Relaxed surfaces of Co2ScSi (Fm-3m)

Miller indices refer to the conventional cell with roughly a = 5.8 Å. A slab's termination, or an adsorbate's site, needn't be the most stable one. Unless it was free, the lattice is the bulk crystal's, which may come from another functional.

A (110) slab (12 Co, 6 Sc and 6 Si atoms), relaxed in r2SCAN:
24
Lattice="4.1813 0 0 0 5.7182 0 0 0 25.3533" pbc="T T F"
Sc 0 0 7.222
Co 2.091 1.568 7.55
Co 2.091 4.151 7.55
Si 0 2.859 7.58
Si 2.091 0 9.42
Co 0 1.382 9.493
Co 0 4.337 9.492
Sc 2.091 2.859 9.62
Sc 0 0 11.612
Si 0 2.859 11.647
Co 2.091 1.418 11.653
Co 2.091 4.3 11.653
Si 2.091 0 13.706
Co 0 1.441 13.7
Sc 2.091 2.859 13.742
Co 0 4.277 13.7
Sc 0 0 15.733
Co 2.091 1.477 15.861
Si 0 2.859 15.934
Co 2.091 4.241 15.861
Si 2.091 0 17.773
Co 0 1.291 17.803
Co 0 4.427 17.804
Sc 2.091 2.859 18.132

A (331) slab (32 Co, 16 Sc and 16 Si atoms, net moment 1 μB), relaxed in r2SCAN:
64
Lattice="4.1813 0 0 0 17.6568 0 0 0 25.733" pbc="T T F"
Sc 0 17.527 7.487
Co 2.091 1.457 7.972
Co 0 10.252 7.995
Si 0 2.714 8.272
Si 2.091 11.546 8.31
Co 2.091 3.988 8.527
Co 0 12.839 8.508
Sc 2.091 14.444 8.544
Sc 0 5.583 8.574
Co 2.091 7.061 9.198
Co 0 15.801 9.227
Si 0 8.342 9.542
Si 2.091 17.144 9.461
Co 2.091 9.64 9.713
Co 0 0.854 9.822
Sc 0 11.088 10.244
Sc 2.091 2.262 10.255
Co 0 3.728 10.468
Co 2.091 12.552 10.486
Si 2.091 5.087 10.713
Si 0 13.886 10.741
Co 0 6.407 11.095
Co 2.091 15.237 11.088
Sc 2.091 7.816 11.522
Sc 0 16.642 11.519
Co 2.091 0.371 11.873
Co 0 9.19 11.873
Si 0 1.786 12.226
Si 2.091 10.627 12.205
Co 2.091 3.194 12.556
Co 0 12.025 12.551
Sc 0 4.561 12.861
Sc 2.091 13.398 12.872
Co 2.091 5.934 13.183
Co 0 14.765 13.177
Si 0 7.332 13.528
Si 2.091 16.173 13.507
Co 2.091 8.769 13.86
Co 0 17.589 13.86
Sc 2.091 1.317 14.214
Sc 0 10.143 14.211
Co 0 2.722 14.645
Co 2.091 11.552 14.638
Si 2.091 4.073 14.992
Si 0 12.872 15.02
Co 0 5.407 15.247
Co 2.091 14.231 15.265
Sc 2.091 6.872 15.49
Sc 0 15.697 15.479
Co 2.091 17.105 15.911
Co 0 8.319 16.02
Si 2.091 9.618 16.191
Si 0 0.815 16.272
Co 2.091 2.158 16.506
Co 0 10.898 16.535
Sc 0 3.515 17.19
Co 2.091 5.12 17.225
Sc 2.091 12.377 17.159
Co 0 13.971 17.206
Si 0 6.413 17.423
Si 2.091 15.245 17.461
Co 2.091 7.708 17.738
Co 0 16.502 17.761
Sc 2.091 0.432 18.246

A (210) slab (40 Co, 20 Sc and 20 Si atoms, net moment 4 μB), relaxed in r2SCAN:
80
Lattice="7.0839 0 0 2.1477 10.7472 0 0 0 28.0317" pbc="T T F"
Co 5.756 3.974 7.641
Co 6.883 1.907 7.659
Sc 4.265 1.958 7.88
Sc 2.136 7.502 8.026
Si 3.344 4.664 8.231
Si 7.901 10.254 8.242
Co 2.074 2.767 8.835
Co 1.075 5.221 8.764
Co 6.867 8.224 8.873
Co 5.714 10.532 8.955
Sc 1.102 0.388 9.228
Sc 5.656 5.956 9.178
Si 4.488 8.558 9.546
Si 6.893 3.208 9.562
Co 5.744 1.081 10.047
Co 4.53 3.674 10.048
Co 3.283 6.421 10.022
Co 2.092 9.039 10.052
Si 7.968 6.909 10.633
Si 3.338 1.541 10.656
Sc 2.139 4.248 10.787
Sc 6.799 9.618 10.853
Co 0.978 2.035 11.348
Co 6.789 4.815 11.33
Co 5.61 7.407 11.359
Co 4.346 10.155 11.383
Si 4.466 5.299 12.016
Sc 3.212 7.97 12.048
Si 9.096 10.691 12.034
Sc 5.669 2.613 12.055
Co 4.533 0.477 12.744
Co 3.296 3.144 12.717
Co 2.068 5.834 12.717
Co 7.939 8.496 12.743
Sc 2.145 0.993 13.353
Si 0.901 3.673 13.354
Sc 6.768 6.356 13.351
Si 5.52 9.037 13.366
Co 6.839 1.518 14.019
Co 5.604 4.211 14.015
Co 4.381 6.882 14.016
Co 3.146 9.575 14.013
Si 4.465 2.057 14.665
Sc 3.217 4.737 14.681
Si 2 7.42 14.677
Sc 7.84 10.1 14.679
Co 2.046 2.598 15.289
Co 7.918 5.259 15.315
Co 6.689 7.95 15.314
Co 5.452 10.617 15.288
Si 0.889 0.403 15.998
Sc 6.773 3.123 15.983
Si 5.519 5.794 16.015
Sc 4.316 8.48 15.977
Co 5.639 0.938 16.648
Co 4.375 3.687 16.673
Co 3.197 6.278 16.702
Co 1.923 9.058 16.683
Sc 3.186 1.475 17.178
Sc 7.846 6.845 17.245
Si 2.017 4.184 17.399
Si 6.647 9.553 17.375
Co 0.809 2.054 17.98
Co 6.702 4.672 18.009
Co 5.455 7.419 17.984
Co 4.241 10.012 17.985
Si 5.497 2.535 18.486
Si 3.092 7.885 18.47
Sc 8.883 10.706 18.803
Sc 4.329 5.137 18.854
Co 4.271 0.561 19.077
Co 3.119 2.869 19.159
Co 7.911 8.326 19.196
Co 1.826 5.872 19.268
Si 2.084 0.839 19.79
Si 6.641 6.429 19.801
Sc 0.765 3.591 20.006
Sc 5.72 9.136 20.152
Co 4.229 7.119 20.391
Co 3.103 9.187 20.373
